Relaxed structures from a DFT study of MoO(NH)Cl3 adsorbed on Mo/N-terminated β-Mo2N(001)

They can include metastable forms and reference structures, such as a clean host or a free molecule. Learned potentials proposed many of the starting structures, and made any amorphous part.

A slab (Cl3HMo73N37O), relaxed in rev-vdW-DF2 with the first 72 atoms held:
115
Lattice="12.0037 0 0 -3.0009 9.0027 0 0 0 27.5" pbc="T T F"
Mo 1.511 1.5 6
Mo 7.512 1.5 6
Mo -1.49 4.501 6
Mo 4.511 4.501 6
Mo 1.51 7.502 6
Mo 7.512 7.502 6
N 0.01 0 6.094
N 6.012 0 6.094
N 3.011 3.001 6.094
N 9.013 3.001 6.094
N 0.01 6.002 6.094
N 6.012 6.002 6.094
Mo 4.511 1.5 6.189
Mo 10.513 1.5 6.189
Mo 1.511 4.501 6.189
Mo 7.512 4.501 6.189
Mo -1.49 7.502 6.189
Mo 4.511 7.502 6.189
Mo 3.011 0 7.997
Mo 9.013 0 7.997
Mo 0.01 3.001 7.997
Mo 6.012 3.001 7.997
Mo 3.011 6.002 7.997
Mo 9.013 6.002 7.997
N 1.511 1.5 8.091
N 7.512 1.5 8.091
N -1.49 4.501 8.091
N 4.511 4.501 8.091
N 1.51 7.502 8.091
N 7.512 7.502 8.091
Mo 0.01 0 8.185
Mo 6.012 0 8.185
Mo 3.011 3.001 8.185
Mo 9.013 3.001 8.185
Mo 0.01 6.002 8.185
Mo 6.012 6.002 8.185
Mo 4.511 1.5 9.993
Mo 10.513 1.5 9.993
Mo 1.511 4.501 9.993
Mo 7.512 4.501 9.993
Mo -1.49 7.502 9.993
Mo 4.511 7.502 9.993
N 3.011 0 10.088
N 9.013 0 10.088
N 0.01 3.001 10.088
N 6.012 3.001 10.088
N 3.011 6.002 10.088
N 9.013 6.002 10.088
Mo 1.511 1.5 10.182
Mo 7.512 1.5 10.182
Mo -1.49 4.501 10.182
Mo 4.511 4.501 10.182
Mo 1.51 7.502 10.182
Mo 7.512 7.502 10.182
Mo 0.01 0 11.99
Mo 6.012 0 11.99
Mo 3.011 3.001 11.99
Mo 9.013 3.001 11.99
Mo 0.01 6.002 11.99
Mo 6.012 6.002 11.99
N 4.511 1.5 12.084
N 10.513 1.5 12.084
N 1.511 4.501 12.084
N 7.512 4.501 12.084
N -1.49 7.502 12.084
N 4.511 7.502 12.084
Mo 3.011 0 12.178
Mo 9.013 0 12.178
Mo 0.01 3.001 12.178
Mo 6.012 3.001 12.178
Mo 3.011 6.002 12.178
Mo 9.013 6.002 12.178
N 5.992 0.01 14.043
N 9.013 2.995 14.029
N 0.011 6.006 14.048
N 6.002 6.008 14.037
Mo 7.531 1.5 14.102
N 3.004 3.003 14.053
Mo 4.512 4.526 14.108
Mo 10.496 4.498 14.107
Mo 7.505 7.478 14.129
N -2.981 8.992 14.051
Mo 1.515 1.496 14.163
Mo 1.499 7.507 14.162
Mo 4.48 1.483 14.255
Mo 10.498 1.486 14.268
Mo 1.519 4.517 14.262
Mo 7.526 4.495 14.254
Mo -1.47 7.52 14.259
Mo 4.512 7.524 14.256
Mo 0.009 0.047 16.04
Mo 3.014 0.013 15.966
Mo 0.026 3.012 15.956
Mo 2.965 2.991 16.046
Mo 0.046 6.018 16.044
Mo 3.001 6.006 15.969
Mo 3.001 8.977 16.033
Mo 6.009 8.991 15.961
Mo 6.028 3.041 16.122
Mo 6.076 5.963 16.124
Mo 9 5.976 16.075
N 7.523 1.436 16.221
Mo 8.943 3.064 16.188
N -1.43 4.488 16.202
N 4.442 4.53 16.205
N 7.527 7.547 16.225
N 1.514 1.493 16.362
N 1.497 7.523 16.355
N 6.058 3.097 18.102
O 8.946 3.125 18.111
Mo 7.486 4.333 18.173
Cl 9.23 6.199 18.484
Cl 5.821 6.253 18.518
H 5.526 2.666 18.865
Cl 7.413 4.106 20.533

A slab (Cl3HMo73N37O), relaxed in rev-vdW-DF2 with the first 72 atoms held:
115
Lattice="12.0037 0 0 -3.0009 9.0027 0 0 0 27.5" pbc="T T F"
Mo 1.511 1.5 6
Mo 7.512 1.5 6
Mo -1.49 4.501 6
Mo 4.511 4.501 6
Mo 1.51 7.502 6
Mo 7.512 7.502 6
N 0.01 0 6.094
N 6.012 0 6.094
N 3.011 3.001 6.094
N 9.013 3.001 6.094
N 0.01 6.002 6.094
N 6.012 6.002 6.094
Mo 4.511 1.5 6.189
Mo 10.513 1.5 6.189
Mo 1.511 4.501 6.189
Mo 7.512 4.501 6.189
Mo -1.49 7.502 6.189
Mo 4.511 7.502 6.189
Mo 3.011 0 7.997
Mo 9.013 0 7.997
Mo 0.01 3.001 7.997
Mo 6.012 3.001 7.997
Mo 3.011 6.002 7.997
Mo 9.013 6.002 7.997
N 1.511 1.5 8.091
N 7.512 1.5 8.091
N -1.49 4.501 8.091
N 4.511 4.501 8.091
N 1.51 7.502 8.091
N 7.512 7.502 8.091
Mo 0.01 0 8.185
Mo 6.012 0 8.185
Mo 3.011 3.001 8.185
Mo 9.013 3.001 8.185
Mo 0.01 6.002 8.185
Mo 6.012 6.002 8.185
Mo 4.511 1.5 9.993
Mo 10.513 1.5 9.993
Mo 1.511 4.501 9.993
Mo 7.512 4.501 9.993
Mo -1.49 7.502 9.993
Mo 4.511 7.502 9.993
N 3.011 0 10.088
N 9.013 0 10.088
N 0.01 3.001 10.088
N 6.012 3.001 10.088
N 3.011 6.002 10.088
N 9.013 6.002 10.088
Mo 1.511 1.5 10.182
Mo 7.512 1.5 10.182
Mo -1.49 4.501 10.182
Mo 4.511 4.501 10.182
Mo 1.51 7.502 10.182
Mo 7.512 7.502 10.182
Mo 0.01 0 11.99
Mo 6.012 0 11.99
Mo 3.011 3.001 11.99
Mo 9.013 3.001 11.99
Mo 0.01 6.002 11.99
Mo 6.012 6.002 11.99
N 4.511 1.5 12.084
N 10.513 1.5 12.084
N 1.511 4.501 12.084
N 7.512 4.501 12.084
N -1.49 7.502 12.084
N 4.511 7.502 12.084
Mo 3.011 0 12.178
Mo 9.013 0 12.178
Mo 0.01 3.001 12.178
Mo 6.012 3.001 12.178
Mo 3.011 6.002 12.178
Mo 9.013 6.002 12.178
N 3.008 3 14.046
N -0.005 6.011 14.049
N 6.031 5.993 14.042
N 3.017 8.995 14.039
N 9.002 8.998 14.044
Mo 1.507 1.509 14.085
Mo 7.49 1.489 14.133
N 9.012 3.001 14.055
Mo 4.51 4.489 14.097
Mo 1.528 7.512 14.122
Mo 4.498 1.505 14.245
Mo -1.5 4.506 14.164
Mo 7.518 7.497 14.16
Mo 10.508 1.499 14.261
Mo 1.523 4.518 14.258
Mo 7.539 4.514 14.26
Mo -1.516 7.482 14.258
Mo 4.516 7.483 14.257
Mo 9.025 0.006 15.967
Mo 0.008 3.002 15.958
Mo 9.058 3.005 16.049
Mo 0.018 5.952 16.037
Mo 3.018 6.001 15.955
Mo 6.025 6.03 16.034
Mo 9.023 6.006 15.964
Mo 8.966 8.994 16.041
Mo 3.052 0.04 16.06
Mo 5.965 0.041 16.127
Mo 5.992 2.97 16.066
N 1.438 1.507 16.195
N 7.571 1.487 16.221
Mo 3.071 2.951 16.215
N 4.523 4.544 16.195
N 1.513 7.442 16.226
N -1.494 4.511 16.359
N 7.521 7.487 16.352
O 3.098 0.061 18.038
Mo 4.308 1.444 18.181
N 3.107 2.946 18.165
Cl 6.236 3.196 18.463
Cl 3.219 8.801 18.533
H 2.733 3.446 18.978
Cl 4.122 1.543 20.543
